Relaxed surfaces of Cr5B6 (Cmmm)

Miller indices refer to the conventional cell with roughly a = 2.9 Å, b = 20.9 Å, c = 2.9 Å. A slab's termination, or an adsorbate's site, needn't be the most stable one. Unless it was free, the lattice is the bulk crystal's, which may come from another functional.

A (131) slab (72 B and 60 Cr atoms), relaxed in r2SCAN:
132
Lattice="8.3046 0 0 -3.1303 10.8281 0 0 0 25.1499" pbc="T T F"
B 3.098 1.528 7.176
B 7.251 1.528 7.176
B -0.018 5.515 7.318
B 4.134 5.515 7.318
B 0.984 9.395 7.348
B 5.136 9.395 7.348
Cr 1.046 2.038 7.474
Cr 5.198 2.038 7.474
B -0.001 0.22 7.583
B 4.151 0.22 7.583
Cr 2.092 6.044 7.589
Cr 6.244 6.044 7.589
Cr -1.023 10.267 7.685
Cr 3.129 10.267 7.685
Cr 3.108 3.595 7.841
Cr 7.26 3.595 7.841
B 1.003 4.206 7.797
B 5.156 4.206 7.797
B -2.072 8.243 7.887
B 2.081 8.243 7.887
Cr 0.01 7.614 7.951
Cr 4.163 7.614 7.951
B 0.978 0.767 9.098
B 5.131 0.767 9.098
Cr 3.086 1.382 9.33
Cr 7.238 1.382 9.33
B 2.023 4.813 9.268
B 6.175 4.813 9.268
B -1.086 8.794 9.31
B 3.066 8.794 9.31
Cr -0.028 5.429 9.49
Cr 4.125 5.429 9.49
Cr 0.999 9.63 9.612
Cr 5.152 9.63 9.612
Cr 0.994 2.957 9.745
Cr 5.146 2.957 9.745
B -1.087 10.427 9.836
B 3.065 10.427 9.836
Cr 2.044 7.012 9.871
Cr 6.196 7.012 9.871
B 3.068 3.55 9.953
B 7.22 3.55 9.953
B -0.042 7.587 10.049
B 4.11 7.587 10.049
B 3.062 0.213 11.112
B 7.215 0.213 11.112
B -0.058 4.229 11.245
B 4.095 4.229 11.245
Cr 0.985 0.787 11.269
Cr 5.137 0.787 11.269
B 0.979 8.192 11.33
B 5.131 8.192 11.33
Cr 2.023 4.823 11.414
Cr 6.175 4.823 11.414
Cr -1.101 9.004 11.578
Cr 3.051 9.004 11.578
Cr 3.055 2.36 11.758
Cr 7.207 2.36 11.758
B 0.973 9.828 11.827
B 5.126 9.828 11.827
B 0.979 2.954 11.933
B 5.131 2.954 11.933
Cr -0.056 6.407 11.89
Cr 4.096 6.407 11.89
B 2.012 6.973 12.048
B 6.164 6.973 12.048
B -2.161 10.448 13.101
B 1.991 10.448 13.101
B 2.002 3.639 13.217
B 6.154 3.639 13.217
Cr 3.037 0.186 13.259
Cr 7.189 0.186 13.259
B -1.123 7.593 13.323
B 3.029 7.593 13.323
Cr -0.074 4.232 13.392
Cr 4.078 4.232 13.392
Cr 0.952 8.417 13.572
Cr 5.104 8.417 13.572
Cr 0.958 1.769 13.736
Cr 5.11 1.769 13.736
B -1.129 9.229 13.82
B 3.024 9.229 13.82
B 3.038 2.364 13.905
B 7.191 2.364 13.905
Cr 1.996 5.806 13.881
Cr 6.148 5.806 13.881
B -0.082 6.38 14.038
B 4.071 6.38 14.038
B -0.107 9.834 15.1
B 4.045 9.834 15.1
B -0.087 3.043 15.197
B 4.065 3.043 15.197
B 0.938 6.994 15.314
B 5.09 6.994 15.314
Cr -2.193 10.409 15.278
Cr 1.959 10.409 15.278
Cr 1.987 3.636 15.405
Cr 6.139 3.636 15.405
Cr -1.149 7.791 15.538
Cr 3.003 7.791 15.538
Cr 3.008 1.163 15.659
Cr 7.161 1.163 15.659
Cr -0.105 5.211 15.82
Cr 4.047 5.211 15.82
B 0.936 8.627 15.84
B 5.089 8.627 15.84
B 0.958 1.78 15.882
B 5.11 1.78 15.882
B 2.002 5.826 16.052
B 6.155 5.826 16.052
Cr -0.16 9.807 17.199
Cr 3.992 9.807 17.199
Cr -0.127 2.998 17.309
Cr 4.025 2.998 17.309
B -2.23 9.178 17.263
B 1.922 9.178 17.263
B 1.977 2.387 17.353
B 6.13 2.387 17.353
Cr 0.874 7.154 17.465
Cr 5.026 7.154 17.465
Cr 0.889 0.549 17.561
Cr 5.041 0.549 17.561
B -1.17 6.373 17.567
B 2.982 6.373 17.567
Cr 1.935 4.555 17.676
Cr 6.087 4.555 17.676
B 2.999 1.078 17.832
B 7.151 1.078 17.832
B -1.133 8.026 17.802
B 3.019 8.026 17.802
B -0.117 5.065 17.973
B 4.035 5.065 17.973

A (111) slab (72 B and 60 Cr atoms), relaxed in r2SCAN:
132
Lattice="8.3046 0 0 3.0814 10.4142 0 0 0 26.3037" pbc="T T F"
B 3.051 1.729 7.168
B 7.203 1.729 7.168
Cr 1.003 2.336 7.373
Cr 5.155 2.336 7.373
B 5.122 4.486 7.443
B 9.274 4.486 7.443
Cr 3.094 3.853 7.516
Cr 7.246 3.853 7.516
B 4.122 0.563 7.831
B 8.275 0.563 7.831
B 3.028 9.313 7.931
B 7.18 9.313 7.931
Cr 5.149 10.237 8.114
Cr 9.301 10.237 8.114
B 2.015 5.499 8.394
B 6.167 5.499 8.394
B 4.134 8.237 8.622
B 8.286 8.237 8.622
Cr 4.114 6.002 8.686
Cr 8.266 6.002 8.686
Cr 6.212 7.695 8.834
Cr 10.365 7.695 8.834
B 0.943 1.404 9.216
B 5.096 1.404 9.216
Cr 3.052 2.064 9.32
Cr 7.204 2.064 9.32
Cr 5.137 3.657 9.468
Cr 9.289 3.657 9.468
B 3.03 4.328 9.529
B 7.183 4.328 9.529
B 5.081 9.103 9.947
B 9.233 9.103 9.947
Cr 3.008 10 10.105
Cr 7.16 10 10.105
B 2.008 0.4 10.166
B 6.16 0.4 10.166
B 4.081 5.232 10.635
B 8.233 5.232 10.635
Cr 1.994 5.827 10.676
Cr 6.146 5.827 10.676
Cr 4.079 7.485 10.835
Cr 8.231 7.485 10.835
B 6.147 8.068 10.891
B 10.299 8.068 10.891
B 3.04 1.25 11.296
B 7.192 1.25 11.296
Cr 0.963 1.849 11.341
Cr 5.116 1.849 11.341
Cr 3.042 3.486 11.505
Cr 7.194 3.486 11.505
B 5.113 4.109 11.575
B 9.265 4.109 11.575
B 3.023 8.908 12.029
B 7.176 8.908 12.029
Cr 5.1 9.765 12.136
Cr 9.252 9.765 12.136
B 4.091 0.201 12.218
B 8.243 0.201 12.218
B 2.006 5.021 12.683
B 6.158 5.021 12.683
Cr 4.073 5.627 12.76
Cr 8.226 5.627 12.76
Cr 6.145 7.272 12.904
Cr 10.297 7.272 12.904
B 4.068 7.85 12.953
B 8.22 7.85 12.953
B 0.972 1.058 13.351
B 5.124 1.058 13.351
Cr 3.048 1.635 13.399
Cr 7.2 1.635 13.399
Cr 5.119 3.28 13.544
Cr 9.271 3.28 13.544
B 3.035 3.886 13.621
B 7.187 3.886 13.621
B 5.101 8.706 14.085
B 9.254 8.706 14.085
Cr 3.021 9.557 14.168
Cr 7.174 9.557 14.168
B 2.017 0 14.275
B 6.169 0 14.275
B 4.08 4.798 14.729
B 8.232 4.798 14.729
Cr 1.998 5.422 14.799
Cr 6.15 5.422 14.799
Cr 4.077 7.058 14.963
Cr 8.229 7.058 14.963
B 6.153 7.658 15.008
B 10.305 7.658 15.008
B 3.046 0.839 15.412
B 7.198 0.839 15.412
Cr 0.961 1.423 15.469
Cr 5.114 1.423 15.469
Cr 3.046 3.081 15.628
Cr 7.198 3.081 15.628
B 5.112 3.676 15.669
B 9.264 3.676 15.669
B 3.032 8.507 16.138
B 7.185 8.507 16.138
Cr 5.114 9.321 16.199
Cr 9.266 9.321 16.199
B 3.041 10.219 16.357
B 7.193 10.219 16.357
B 2.01 4.58 16.775
B 6.162 4.58 16.775
Cr 4.055 5.25 16.835
Cr 8.208 5.25 16.835
Cr 6.14 6.843 16.983
Cr 10.293 6.843 16.983
B 4.097 7.504 17.087
B 8.249 7.504 17.087
Cr 2.98 1.213 17.469
Cr 7.132 1.213 17.469
Cr 0.926 2.905 17.618
Cr 5.078 2.905 17.618
B 0.906 0.671 17.682
B 5.059 0.671 17.682
B 3.025 3.408 17.91
B 7.177 3.408 17.91
Cr 2.973 9.085 18.19
Cr 7.125 9.085 18.19
B 5.093 10.008 18.373
B 9.246 10.008 18.373
B 5.07 8.344 18.473
B 9.222 8.344 18.473
Cr 1.946 5.054 18.788
Cr 6.098 5.054 18.788
B 4.071 4.421 18.861
B 8.223 4.421 18.861
Cr 4.037 6.572 18.93
Cr 8.19 6.572 18.93
B 6.142 7.179 19.136
B 10.294 7.179 19.136

A (151) slab (72 B and 60 Cr atoms), relaxed in r2SCAN with the first 48 atoms held:
132
Lattice="8.3046 0 0 -1.0374 11.6043 0 0 0 25.0902" pbc="T T F"
B 0.97 8.623 10.538
B 5.122 8.623 10.538
B 2.005 2.278 10.846
B 6.157 2.278 10.846
Cr 0.956 0.352 11.034
Cr 5.109 0.352 11.034
Cr -0.068 2.829 11.128
Cr 4.084 2.829 11.128
B 3.035 0.903 11.316
B 7.188 0.903 11.316
B 3.033 6.162 11.624
B 7.185 6.162 11.624
Cr 1.992 4.306 11.857
Cr 6.145 4.306 11.857
B 1.997 9.01 11.893
B 6.149 9.01 11.893
Cr 0.955 6.924 12.008
Cr 5.107 6.924 12.008
B -0.087 4.838 12.122
B 4.066 4.838 12.122
Cr -0.083 9.543 12.159
Cr 4.07 9.543 12.159
B 3.029 7.687 12.391
B 7.182 7.687 12.391
B -0.088 1.342 12.699
B 4.064 1.342 12.699
Cr 1.978 11.02 12.887
Cr 6.131 11.02 12.887
Cr 1.991 1.893 12.981
Cr 6.143 1.893 12.981
B -0.095 11.571 13.169
B 4.057 11.571 13.169
B 0.94 5.226 13.477
B 5.092 5.226 13.477
Cr -0.101 3.37 13.71
Cr 4.052 3.37 13.71
B -0.096 8.074 13.746
B 4.056 8.074 13.746
Cr 3.014 5.988 13.861
Cr 7.167 5.988 13.861
B 1.973 3.902 13.975
B 6.125 3.902 13.975
Cr 1.977 8.607 14.012
Cr 6.129 8.607 14.012
B 0.936 6.751 14.244
B 5.089 6.751 14.244
B 1.971 0.406 14.552
B 6.123 0.406 14.552
B 2.069 4.246 7.214
B 6.221 4.246 7.214
Cr 1.027 2.285 7.377
Cr 5.179 2.285 7.377
B 3.045 2.891 7.606
B 7.198 2.891 7.606
Cr -0.002 4.706 7.578
Cr 4.15 4.706 7.578
B 3.021 8.032 7.919
B 7.173 8.032 7.919
Cr 2.055 6.182 8.199
Cr 6.207 6.182 8.199
B -0.025 6.812 8.24
B 4.127 6.812 8.24
B 1.985 10.942 8.205
B 6.138 10.942 8.205
Cr 1.003 8.814 8.425
Cr 5.156 8.814 8.425
B 3.055 9.623 8.395
B 7.207 9.623 8.395
Cr -0.055 11.397 8.628
Cr 4.097 11.397 8.628
B -0.092 3.192 9.025
B 4.06 3.192 9.025
Cr 3.04 1.276 9.122
Cr 7.192 1.276 9.122
Cr 1.999 3.762 9.339
Cr 6.151 3.762 9.339
B 0.963 1.838 9.459
B 5.115 1.838 9.459
B 0.953 7.103 9.744
B 5.106 7.103 9.744
Cr -0.071 5.264 9.984
Cr 4.081 5.264 9.984
B -0.109 9.899 10.019
B 4.044 9.899 10.019
Cr 3.047 7.867 10.201
Cr 7.199 7.867 10.201
B 2.001 5.791 10.264
B 6.154 5.791 10.264
Cr 2.002 10.46 10.334
Cr 6.155 10.46 10.334
Cr -0.111 10.093 14.691
Cr 4.042 10.093 14.691
Cr 4.058 0.964 14.847
Cr 8.21 0.964 14.847
B 2 10.667 14.995
B 6.152 10.667 14.995
B 3.014 4.283 15.316
B 7.166 4.283 15.316
Cr 1.972 2.443 15.517
Cr 6.125 2.443 15.517
B 1.989 7.119 15.607
B 6.141 7.119 15.607
Cr 0.939 5.038 15.66
Cr 5.092 5.038 15.66
B -0.067 3.01 15.846
B 4.086 3.01 15.846
Cr -0.08 7.667 15.948
Cr 4.072 7.667 15.948
B 3.036 5.809 16.105
B 7.189 5.809 16.105
Cr 1.944 9.189 16.443
Cr 6.097 9.189 16.443
Cr 1.958 0.006 16.621
Cr 6.11 0.006 16.621
B 3.026 11.008 16.575
B 7.178 11.008 16.575
B -0.109 9.644 16.833
B 4.044 9.644 16.833
Cr -0.122 1.486 17.238
Cr 4.031 1.486 17.238
B 0.927 3.276 17.446
B 5.079 3.276 17.446
Cr 2.981 4.082 17.415
Cr 7.133 4.082 17.415
B -0.096 6.05 17.486
B 4.056 6.05 17.486
B 1.99 1.939 17.616
B 6.143 1.939 17.616
Cr 1.953 6.712 17.704
Cr 6.105 6.712 17.704
B 0.952 4.853 17.951
B 5.104 4.853 17.951

A (081) slab (72 B and 60 Cr atoms), relaxed in r2SCAN:
132
Lattice="5.8485 0 0 1.4035 15.6951 0 0 0 24.7821" pbc="T T F"
B 2.852 5.419 7.157
B 5.776 5.419 7.157
B 2.801 11.421 7.248
B 5.726 11.421 7.248
B 4.278 15.163 7.207
B 7.202 15.163 7.207
Cr 2.902 1.644 7.435
Cr 5.826 1.644 7.435
Cr 2.878 7.619 7.436
Cr 5.802 7.619 7.436
B 1.384 6.057 7.623
B 4.308 6.057 7.623
B 1.337 12.065 7.595
B 4.261 12.065 7.595
B 1.411 0.097 7.654
B 4.335 0.097 7.654
Cr 1.372 3.917 7.652
Cr 4.296 3.917 7.652
Cr 1.325 9.926 7.704
Cr 4.249 9.926 7.704
Cr 2.799 13.621 7.722
Cr 5.724 13.621 7.722
B 2.824 3.239 9.084
B 5.748 3.239 9.084
B 2.788 9.169 9.097
B 5.712 9.169 9.097
B 1.334 13.063 9.176
B 4.258 13.063 9.176
Cr 2.804 5.438 9.349
Cr 5.728 5.438 9.349
Cr 4.243 15.2 9.382
Cr 7.168 15.2 9.382
Cr 1.358 1.693 9.598
Cr 4.283 1.693 9.598
Cr 1.338 7.631 9.615
Cr 4.263 7.631 9.615
Cr 2.798 11.433 9.564
Cr 5.722 11.433 9.564
B 1.359 3.91 9.835
B 4.283 3.91 9.835
B 1.328 9.785 9.813
B 4.252 9.785 9.813
B 2.787 13.717 9.898
B 5.711 13.717 9.898
B 2.837 1.035 11.032
B 5.762 1.035 11.032
B 2.821 6.938 11.018
B 5.745 6.938 11.018
B 1.335 10.908 11.115
B 4.26 10.908 11.115
Cr 2.833 3.222 11.282
Cr 5.757 3.222 11.282
Cr 1.328 13.026 11.334
Cr 4.252 13.026 11.334
Cr 2.794 9.237 11.437
Cr 5.718 9.237 11.437
Cr 1.362 5.433 11.53
Cr 4.287 5.433 11.53
Cr 2.779 15.226 11.553
Cr 5.703 15.226 11.553
B 1.353 7.568 11.743
B 4.277 7.568 11.743
B 1.373 1.716 11.788
B 4.297 1.716 11.788
B 2.797 11.536 11.837
B 5.721 11.536 11.837
B 2.817 4.733 12.945
B 5.742 4.733 12.945
B 1.337 8.701 13.039
B 4.261 8.701 13.039
B 1.317 14.554 12.994
B 4.241 14.554 12.994
Cr 2.835 1.043 13.229
Cr 5.759 1.043 13.229
Cr 2.821 7.033 13.345
Cr 5.745 7.033 13.345
Cr 1.328 10.837 13.252
Cr 4.252 10.837 13.252
Cr 1.362 3.243 13.448
Cr 4.286 3.243 13.448
Cr 2.781 13.047 13.5
Cr 5.706 13.047 13.5
B 1.355 5.361 13.667
B 4.279 5.361 13.667
B 2.794 9.331 13.764
B 5.718 9.331 13.764
B 2.777 15.234 13.75
B 5.701 15.234 13.75
B 2.827 2.552 14.884
B 5.751 2.552 14.884
B 1.331 12.359 14.947
B 4.255 12.359 14.947
B 1.362 6.484 14.97
B 4.287 6.484 14.97
Cr 2.816 4.836 15.219
Cr 5.74 4.836 15.219
Cr 1.352 8.638 15.167
Cr 4.276 8.638 15.167
Cr 1.332 14.576 15.184
Cr 4.256 14.576 15.184
Cr 1.371 1.069 15.4
Cr 4.295 1.069 15.4
Cr 2.81 10.832 15.433
Cr 5.734 10.832 15.433
B 1.356 3.206 15.607
B 4.281 3.206 15.607
B 2.826 7.1 15.686
B 5.75 7.1 15.686
B 2.791 13.03 15.698
B 5.715 13.03 15.698
B 2.799 0.477 17.128
B 5.724 0.477 17.128
Cr 2.815 2.649 17.06
Cr 5.739 2.649 17.06
Cr 1.365 6.343 17.078
Cr 4.29 6.343 17.078
Cr 1.318 12.353 17.13
Cr 4.243 12.353 17.13
B 1.353 4.204 17.187
B 4.277 4.204 17.187
B 1.306 10.212 17.159
B 4.23 10.212 17.159
Cr 2.736 8.651 17.346
Cr 5.66 8.651 17.346
Cr 2.712 14.626 17.347
Cr 5.636 14.626 17.347
B 2.813 4.849 17.534
B 5.737 4.849 17.534
B 1.336 1.106 17.575
B 4.26 1.106 17.575
B 2.762 10.85 17.625
B 5.686 10.85 17.625
